Relaxed structures from a DFT study of AlBr2I adsorbed on Al/Sc-terminated Al3Sc(111)

They can include metastable forms and reference structures, such as a clean host or a free molecule. Learned potentials proposed many of the starting structures, and made any amorphous part.

A slab (Al49Br2ISc16), relaxed in rev-vdW-DF2 with the first 32 atoms held:
68
Lattice="11.5808 0 0 -5.7904 10.0292 0 0 0 25" pbc="T T F"
Sc 0 0 6
Al 2.895 0 6
Sc 5.79 0 6
Al 8.686 0 6
Al -1.448 2.507 6
Al 1.448 2.507 6
Al 4.343 2.507 6
Al 7.238 2.507 6
Sc -2.895 5.015 6
Al 0 5.015 6
Sc 2.895 5.015 6
Al 5.79 5.015 6
Al -4.343 7.522 6
Al -1.448 7.522 6
Al 1.448 7.522 6
Al 4.343 7.522 6
Al 1.448 0.836 8.364
Al 4.343 0.836 8.364
Al 7.238 0.836 8.364
Al 10.133 0.836 8.364
Sc 0 3.343 8.364
Al 2.895 3.343 8.364
Sc 5.79 3.343 8.364
Al 8.686 3.343 8.364
Al -1.448 5.85 8.364
Al 1.448 5.85 8.364
Al 4.343 5.85 8.364
Al 7.238 5.85 8.364
Sc -2.895 8.358 8.364
Al 0 8.358 8.364
Sc 2.895 8.358 8.364
Al 5.79 8.358 8.364
Sc 2.895 1.675 10.712
Sc 8.685 1.677 10.697
Sc -0.022 6.677 10.687
Sc 5.79 6.689 10.701
Al 1.44 9.226 10.748
Al 0.007 1.718 10.769
Al 5.788 1.703 10.841
Al -1.454 4.161 10.752
Al 1.462 4.166 10.77
Al 4.353 4.176 10.836
Al 7.208 4.168 10.819
Al -2.913 6.701 10.765
Al 2.908 6.674 10.768
Al -4.301 9.177 10.768
Al -1.454 9.213 10.774
Al 4.307 9.174 10.772
Al 1.543 7.574 12.937
Sc 0.028 0.008 13.05
Al 0.046 4.914 13.044
Al -1.491 7.593 13.045
Al -1.405 2.498 13.199
Sc -2.836 5.037 13.178
Al -4.323 7.554 13.226
Al 4.386 7.577 13.225
Al 2.957 10.023 13.194
Al 1.446 2.496 13.254
Al 4.383 2.519 13.278
Al 7.255 2.525 13.28
Al 5.824 5.008 13.262
Sc 2.878 5.059 13.325
Al -2.89 10.014 13.257
Sc 0.042 9.988 13.285
Al 0.873 6.702 15.244
I -1.498 5.614 15.965
Br 0.599 8.963 16.112
Br 2.64 5.427 16.231

A slab (Al49Br2ISc16), relaxed in rev-vdW-DF2 with the first 32 atoms held:
68
Lattice="11.5808 0 0 -5.7904 10.0292 0 0 0 25" pbc="T T F"
Sc 0 0 6
Al 2.895 0 6
Sc 5.79 0 6
Al 8.686 0 6
Al -1.448 2.507 6
Al 1.448 2.507 6
Al 4.343 2.507 6
Al 7.238 2.507 6
Sc -2.895 5.015 6
Al 0 5.015 6
Sc 2.895 5.015 6
Al 5.79 5.015 6
Al -4.343 7.522 6
Al -1.448 7.522 6
Al 1.448 7.522 6
Al 4.343 7.522 6
Al 1.448 0.836 8.364
Al 4.343 0.836 8.364
Al 7.238 0.836 8.364
Al 10.133 0.836 8.364
Sc 0 3.343 8.364
Al 2.895 3.343 8.364
Sc 5.79 3.343 8.364
Al 8.686 3.343 8.364
Al -1.448 5.85 8.364
Al 1.448 5.85 8.364
Al 4.343 5.85 8.364
Al 7.238 5.85 8.364
Sc -2.895 8.358 8.364
Al 0 8.358 8.364
Sc 2.895 8.358 8.364
Al 5.79 8.358 8.364
Sc 2.892 1.666 10.701
Sc 8.672 1.674 10.724
Al -1.474 4.171 10.745
Sc 0.012 6.679 10.736
Sc 5.787 6.692 10.703
Al -1.471 9.198 10.74
Al 1.456 9.201 10.743
Al -0.008 1.71 10.773
Al 5.78 1.72 10.772
Al 1.447 4.157 10.76
Al 4.346 4.177 10.797
Al 7.216 4.185 10.804
Al -2.899 6.703 10.811
Al 2.903 6.703 10.772
Al -4.314 9.175 10.773
Al 4.301 9.175 10.775
Al -0.062 4.912 13.046
Sc 5.769 0.021 13.063
Al -1.467 7.578 13.135
Al 1.453 7.638 13.122
Sc 5.781 10.022 13.056
Al -1.409 2.485 13.194
Al 1.423 2.47 13.206
Al 7.166 2.506 13.213
Sc 2.827 5.037 13.174
Al 5.735 5 13.228
Al 4.327 7.541 13.237
Al -4.361 7.561 13.222
Al -2.92 10.008 13.238
Al 4.325 2.534 13.253
Sc 8.685 5.012 13.252
Al 2.873 10.022 13.28
Al -1.222 6.434 15.466
I 1.418 5.614 15.837
Br 8.825 4.667 16.039
Br -1.409 8.058 17.087

A slab (Al49Br2ISc16), relaxed in rev-vdW-DF2 with the first 32 atoms held:
68
Lattice="11.5808 0 0 -5.7904 10.0292 0 0 0 25" pbc="T T F"
Sc 0 0 6
Al 2.895 0 6
Sc 5.79 0 6
Al 8.686 0 6
Al -1.448 2.507 6
Al 1.448 2.507 6
Al 4.343 2.507 6
Al 7.238 2.507 6
Sc -2.895 5.015 6
Al 0 5.015 6
Sc 2.895 5.015 6
Al 5.79 5.015 6
Al -4.343 7.522 6
Al -1.448 7.522 6
Al 1.448 7.522 6
Al 4.343 7.522 6
Al 1.448 0.836 8.364
Al 4.343 0.836 8.364
Al 7.238 0.836 8.364
Al 10.133 0.836 8.364
Sc 0 3.343 8.364
Al 2.895 3.343 8.364
Sc 5.79 3.343 8.364
Al 8.686 3.343 8.364
Al -1.448 5.85 8.364
Al 1.448 5.85 8.364
Al 4.343 5.85 8.364
Al 7.238 5.85 8.364
Sc -2.895 8.358 8.364
Al 0 8.358 8.364
Sc 2.895 8.358 8.364
Al 5.79 8.358 8.364
Sc 2.891 1.696 10.673
Sc 8.68 1.676 10.713
Sc 0.011 6.678 10.682
Sc 5.77 6.676 10.685
Al -0.015 1.69 10.822
Al 5.799 1.687 10.815
Al -1.441 4.162 10.802
Al 1.405 4.161 10.77
Al 4.373 4.162 10.764
Al 7.221 4.159 10.803
Al -2.898 6.697 10.754
Al 2.89 6.741 10.779
Al -4.354 9.19 10.754
Al -1.447 9.186 10.756
Al 1.461 9.199 10.826
Al 4.318 9.196 10.836
Al 2.887 0.051 12.934
Al -1.418 7.503 13.017
Al 7.211 7.516 13.008
Sc 2.892 5.026 13.059
Al 1.44 2.572 13.207
Al 4.351 2.575 13.195
Al 0.02 4.981 13.201
Al 5.756 4.98 13.204
Sc -2.897 5.06 13.249
Al 1.484 7.526 13.223
Al 4.304 7.517 13.236
Al -1.436 2.529 13.264
Al 7.224 2.518 13.274
Sc -0.068 10.006 13.336
Al 2.885 10.016 13.275
Sc -5.728 10.008 13.351
Al -2.882 8.623 15.107
Br -4.864 9.715 16.079
Br -0.917 9.725 16.087
I -2.912 6.163 16.191

A slab (Al49Br2ISc16), relaxed in rev-vdW-DF2 with the first 32 atoms held:
68
Lattice="11.5808 0 0 -5.7904 10.0292 0 0 0 25" pbc="T T F"
Sc 0 0 6
Al 2.895 0 6
Sc 5.79 0 6
Al 8.686 0 6
Al -1.448 2.507 6
Al 1.448 2.507 6
Al 4.343 2.507 6
Al 7.238 2.507 6
Sc -2.895 5.015 6
Al 0 5.015 6
Sc 2.895 5.015 6
Al 5.79 5.015 6
Al -4.343 7.522 6
Al -1.448 7.522 6
Al 1.448 7.522 6
Al 4.343 7.522 6
Al 1.448 0.836 8.364
Al 4.343 0.836 8.364
Al 7.238 0.836 8.364
Al 10.133 0.836 8.364
Sc 0 3.343 8.364
Al 2.895 3.343 8.364
Sc 5.79 3.343 8.364
Al 8.686 3.343 8.364
Al -1.448 5.85 8.364
Al 1.448 5.85 8.364
Al 4.343 5.85 8.364
Al 7.238 5.85 8.364
Sc -2.895 8.358 8.364
Al 0 8.358 8.364
Sc 2.895 8.358 8.364
Al 5.79 8.358 8.364
Sc 2.888 1.657 10.705
Al 5.787 1.691 10.746
Sc 8.677 1.691 10.706
Al 7.238 4.163 10.726
Sc -0.014 6.684 10.717
Al 1.46 9.173 10.746
Al -0.003 1.679 10.782
Al -1.406 4.16 10.754
Al 1.429 4.16 10.784
Al 4.359 4.154 10.793
Al -2.905 6.714 10.761
Al 2.868 6.691 10.757
Sc 5.776 6.668 10.761
Al -4.347 9.178 10.784
Al -1.495 9.164 10.77
Al 4.308 9.188 10.804
Sc -2.861 5.011 13.037
Al 8.62 0.121 13.143
Al 4.334 7.539 13.104
Sc 0.003 10.016 13.053
Al 4.371 2.443 13.15
Al 1.432 2.534 13.185
Al 7.203 2.543 13.211
Al -1.412 2.564 13.186
Al 0.006 4.993 13.248
Sc 2.919 5.008 13.166
Al 5.895 4.965 13.2
Al -4.263 7.501 13.206
Al 1.474 7.55 13.198
Al -2.866 9.977 13.215
Sc 5.782 10.025 13.222
Al -1.444 7.524 13.269
Al 3.924 9.076 15.262
I 4.449 5.095 15.626
Br 0.184 0.027 16.055
Br 2.566 8.515 17.004

A slab (Al49Br2ISc16), relaxed in rev-vdW-DF2 with the first 32 atoms held:
68
Lattice="11.5808 0 0 -5.7904 10.0292 0 0 0 25" pbc="T T F"
Sc 0 0 6
Al 2.895 0 6
Sc 5.79 0 6
Al 8.686 0 6
Al -1.448 2.507 6
Al 1.448 2.507 6
Al 4.343 2.507 6
Al 7.238 2.507 6
Sc -2.895 5.015 6
Al 0 5.015 6
Sc 2.895 5.015 6
Al 5.79 5.015 6
Al -4.343 7.522 6
Al -1.448 7.522 6
Al 1.448 7.522 6
Al 4.343 7.522 6
Al 1.448 0.836 8.364
Al 4.343 0.836 8.364
Al 7.238 0.836 8.364
Al 10.133 0.836 8.364
Sc 0 3.343 8.364
Al 2.895 3.343 8.364
Sc 5.79 3.343 8.364
Al 8.686 3.343 8.364
Al -1.448 5.85 8.364
Al 1.448 5.85 8.364
Al 4.343 5.85 8.364
Al 7.238 5.85 8.364
Sc -2.895 8.358 8.364
Al 0 8.358 8.364
Sc 2.895 8.358 8.364
Al 5.79 8.358 8.364
Sc 2.893 1.672 10.696
Sc 8.684 1.674 10.708
Al 4.321 4.164 10.748
Sc -0.004 6.686 10.709
Sc 5.778 6.694 10.697
Al -4.339 9.219 10.749
Al -0.003 1.701 10.833
Al 5.793 1.715 10.771
Al -1.439 4.174 10.832
Al 1.42 4.166 10.834
Al 7.252 4.17 10.763
Al -2.88 6.679 10.762
Al 2.873 6.687 10.765
Al -1.484 9.169 10.771
Al 1.489 9.169 10.771
Al 4.33 9.211 10.765
Al 5.823 4.869 12.983
Al -4.2 7.563 12.989
Al 4.254 7.569 13.015
Sc 0.018 10.018 13.05
Al 4.38 2.469 13.199
Sc 2.963 5.022 13.242
Al -2.845 10.015 13.198
Sc 5.817 9.965 13.238
Al -1.409 2.496 13.265
Al 1.454 2.502 13.282
Al 7.228 2.459 13.251
Al 0.028 4.985 13.266
Sc 8.653 5.032 13.305
Al 1.461 7.537 13.253
Al -1.413 7.554 13.251
Al 2.888 10.009 13.251
Al 6.462 6.269 15.194
Br 4.28 5.382 15.925
Br 6.14 8.615 15.9
I 8.469 5.134 16.427
